Relaxed crystal structures

Ca(OH)Cl·H2O (Cm), relaxed in r2SCAN+D3:
{"group": "Cm", "cell": {"a": 6.631, "b": 3.977, "c": 6.809, "beta": 103}, "sites": [["Ca", "2a", 0, 0, 0], ["O", "2a", 0.3623, 0, 0.0895], ["O", "2a", 0.1047, 0, 0.3721], ["H", "2a", 0.3644, 0, 0.2316], ["H", "4b", 0.1149, 0.1891, 0.4644], ["Cl", "2a", 0.6037, 0, 0.7272]]}

Ca(OH)Cl·5H2O (P1), relaxed in r2SCAN+D3:
{"group": "P1", "cell": {"a": 3.961, "b": 3.943, "c": 14.152, "alpha": 100.12, "beta": 88.35, "gamma": 119.28}, "sites": [["Ca", "1a", 0, 0, 0], ["O", "1a", 0.349, 0.7006, 0.038], ["H", "1a", 0.3556, 0.704, 0.1063], ["O", "1a", 0.0584, 0.1663, 0.1733], ["H", "1a", 0.2358, 0.1503, 0.2168], ["H", "1a", 0.8916, 0.2281, 0.2171], ["O", "1a", 0.5791, 0.2359, 0.3054], ["H", "1a", 0.5811, 0.458, 0.3499], ["H", "1a", 0.6025, 1.0782, 0.3485], ["O", "1a", 0.619, 0.8384, 0.4387], ["H", "1a", 0.8266, 0.8751, 0.4826], ["H", "1a", 0.4346, 0.8659, 0.4829], ["O", "1a", 0.1513, 0.9329, 0.5708], ["H", "1a", 0.2041, 1.1754, 0.6158], ["H", "1a", 0.1057, 0.7462, 0.6137], ["O", "1a", 0.1612, 0.5201, 0.702], ["H", "1a", 0.3652, 0.7325, 0.7479], ["H", "1a", 0.9559, 0.3919, 0.7446], ["Cl", "1a", 0.6319, 0.2264, 0.8681]]}

Ca(OH)2·5H2O (P1), relaxed in r2SCAN+D3:
{"group": "P1", "cell": {"a": 3.305, "b": 3.481, "c": 12.491, "alpha": 94.13, "beta": 89.97, "gamma": 89.45}, "sites": [["Ca", "1a", 0, 0, 0], ["O", "1a", 0.4992, 0.5073, 0.0395], ["H", "1a", 0.4992, 0.5252, 0.117], ["O", "1a", 0.9974, 0.048, 0.193], ["H", "1a", 0.1586, 0.2223, 0.2401], ["H", "1a", 0.8354, 0.8975, 0.2399], ["O", "1a", 0.4967, 0.5801, 0.3184], ["H", "1a", 0.6607, 0.431, 0.366], ["H", "1a", 0.3322, 0.7539, 0.366], ["O", "1a", 0.9961, 0.1135, 0.4473], ["H", "1a", 0.1617, 0.2826, 0.4949], ["H", "1a", 0.8286, 0.97, 0.4948], ["O", "1a", 0.4948, 0.6471, 0.5747], ["H", "1a", 0.6695, 0.5175, 0.624], ["H", "1a", 0.3094, 0.8049, 0.6207], ["O", "1a", 0.9987, 0.1879, 0.7104], ["H", "1a", 0.2231, 0.1521, 0.7615], ["H", "1a", 0.7859, 0.0851, 0.7566], ["O", "1a", 0.5037, 0.9554, 0.8591], ["H", "1a", 0.492, 0.6876, 0.8335]]}

Ca(OH)2·5H2O (P1), relaxed in r2SCAN:
{"group": "P1", "cell": {"a": 3.32, "b": 3.507, "c": 12.621, "alpha": 93.91, "beta": 89.94, "gamma": 89.46}, "sites": [["Ca", "1a", 0, 0, 0], ["O", "1a", 0.499, 0.5062, 0.0392], ["H", "1a", 0.4989, 0.5229, 0.1159], ["O", "1a", 0.9969, 0.0449, 0.1922], ["H", "1a", 0.1567, 0.2173, 0.2389], ["H", "1a", 0.8361, 0.8947, 0.2386], ["O", "1a", 0.4959, 0.5753, 0.3181], ["H", "1a", 0.6587, 0.4267, 0.3653], ["H", "1a", 0.3325, 0.7472, 0.3652], ["O", "1a", 0.9951, 0.107, 0.447], ["H", "1a", 0.1595, 0.2742, 0.4942], ["H", "1a", 0.8287, 0.9639, 0.4941], ["O", "1a", 0.4935, 0.639, 0.5745], ["H", "1a", 0.6675, 0.5095, 0.6232], ["H", "1a", 0.3095, 0.7946, 0.6203], ["O", "1a", 0.9985, 0.1764, 0.7105], ["H", "1a", 0.2224, 0.1471, 0.7611], ["H", "1a", 0.7869, 0.0787, 0.7571], ["O", "1a", 0.5041, 0.956, 0.8608], ["H", "1a", 0.4921, 0.6897, 0.8362]]}

Ca(OH)2·3H2O (P1), relaxed in r2SCAN+D3:
{"group": "P1", "cell": {"a": 3.298, "b": 3.489, "c": 9.297, "alpha": 95.65, "beta": 89.97, "gamma": 89.17}, "sites": [["Ca", "1a", 0, 0, 0], ["O", "1a", 0.4989, 0.5111, 0.0533], ["H", "1a", 0.499, 0.5361, 0.1577], ["O", "1a", 0.9964, 0.0667, 0.2603], ["H", "1a", 0.1608, 0.2414, 0.3238], ["H", "1a", 0.8279, 0.9271, 0.3233], ["O", "1a", 0.4942, 0.6114, 0.4276], ["H", "1a", 0.6689, 0.4856, 0.494], ["H", "1a", 0.3084, 0.7749, 0.4893], ["O", "1a", 0.9975, 0.1654, 0.6109], ["H", "1a", 0.2226, 0.1334, 0.6795], ["H", "1a", 0.7851, 0.0655, 0.6729], ["O", "1a", 0.5039, 0.9428, 0.8106], ["H", "1a", 0.4941, 0.6737, 0.7751]]}

Ca(OH)Cl·5H2O (C2), relaxed in r2SCAN+D3:
{"group": "C2", "cell": {"a": 3.502, "b": 25.581, "c": 3.392, "beta": 90.58}, "sites": [["Ca", "2a", 0, 0, 0], ["O", "2a", 0, 0.0927, 0], ["O", "2a", 0, 0.2125, 0], ["O", "2a", 0, 0.3332, 0], ["O", "2b", 0, 0.5188, 0.5], ["O", "2b", 0, 0.6514, 0.5], ["O", "2b", 0, 0.7734, 0.5], ["H", "2b", 0, 0.5566, 0.5], ["H", "4c", 0.151, 0.3574, 0.1607], ["H", "4c", 0.1579, 0.7965, 0.3391], ["H", "4c", 0.1586, 0.6746, 0.341], ["H", "4c", 0.1595, 0.2358, 0.1606], ["H", "4c", 0.1618, 0.1155, 0.1608], ["Cl", "2b", 0, 0.9148, 0.5]]}

Ca(OH)Cl·5H2O (C2), relaxed in r2SCAN:
{"group": "C2", "cell": {"a": 3.528, "b": 25.796, "c": 3.412, "beta": 90.66}, "sites": [["Ca", "2a", 0, 0, 0], ["O", "2a", 0, 0.0925, 0], ["O", "2a", 0, 0.2127, 0], ["O", "2a", 0, 0.3336, 0], ["O", "2b", 0, 0.5187, 0.5], ["O", "2b", 0, 0.6515, 0.5], ["O", "2b", 0, 0.7737, 0.5], ["H", "2b", 0, 0.5562, 0.5], ["H", "4c", 0.1499, 0.3576, 0.1597], ["H", "4c", 0.1565, 0.7966, 0.3405], ["H", "4c", 0.1572, 0.6745, 0.3424], ["H", "4c", 0.1583, 0.2358, 0.1595], ["H", "4c", 0.1607, 0.1151, 0.1596], ["Cl", "2b", 0, 0.9156, 0.5]]}
